Relaxed crystal structures

La3Ni3In3H (P3), no spin, relaxed in r2SCAN:
{"group": "P3", "cell": {"a": 7.781, "c": 3.898}, "sites": [["La", "3d", 0.4182, 0.0075, 0], ["Ni", "1a", 0, 0, -0.0003], ["Ni", "1b", "1/3", "2/3", 0.487], ["Ni", "1c", "2/3", "1/3", 0.4976], ["In", "3d", 0.7557, -0.0058, 0.4999], ["H", "1b", "1/3", "2/3", 0.0499]]}

Y3Ni2PdIn3 (P-62m), relaxed in r2SCAN:
{"group": "P-62m", "cell": {"a": 7.504, "c": 3.82}, "sites": [["Y", "3f", 0.4097, 0, 0], ["Pd", "1a", 0, 0, 0], ["Ni", "2d", "1/3", "2/3", 0.5], ["In", "3g", 0.7347, 0, 0.5]]}

YNiCd (P-62m), relaxed in r2SCAN:
{"group": "P-62m", "cell": {"a": 7.322, "c": 3.834}, "sites": [["Y", "3f", 0.4079, 0, 0], ["Ni", "1a", 0, 0, 0], ["Ni", "2d", "1/3", "2/3", 0.5], ["Cd", "3g", 0.7498, 0, 0.5]]}

YNiTl (P-62m), relaxed in r2SCAN:
{"group": "P-62m", "cell": {"a": 7.525, "c": 3.737}, "sites": [["Y", "3f", 0.4063, 0, 0], ["Ni", "1a", 0, 0, 0], ["Ni", "2d", "1/3", "2/3", 0.5], ["Tl", "3g", 0.7383, 0, 0.5]]}

Y3Ni2PdTl3 (P-62m), relaxed in r2SCAN:
{"group": "P-62m", "cell": {"a": 7.608, "c": 3.781}, "sites": [["Y", "3f", 0.4035, 0, 0], ["Pd", "1a", 0, 0, 0], ["Ni", "2d", "1/3", "2/3", 0.5], ["Tl", "3g", 0.7243, 0, 0.5]]}

Y3Ni2PdTl3 (P-6), relaxed in r2SCAN:
{"group": "P-6", "cell": {"a": 7.632, "c": 3.734}, "sites": [["Y", "3j", 0.4113, 0.0099, 0], ["Ni", "1a", 0, 0, 0], ["Pd", "1d", "1/3", "2/3", 0.5], ["Ni", "1f", "2/3", "1/3", 0.5], ["Tl", "3k", 0.7439, 0.0035, 0.5]]}

Y3Ni2PdTl3 (Cmcm), relaxed in r2SCAN:
{"group": "Cmcm", "cell": {"a": 3.778, "b": 17.167, "c": 12.291}, "sites": [["Y", "4c", 0, 0.4097, 0.25], ["Y", "8f", 0, 0.4108, 0.5783], ["Pd", "4c", 0, 0.0443, 0.25], ["Ni", "8f", 0, 0.0459, 0.5773], ["Tl", "4c", 0, 0.2085, 0.25], ["Tl", "8f", 0, 0.2044, 0.583]]}
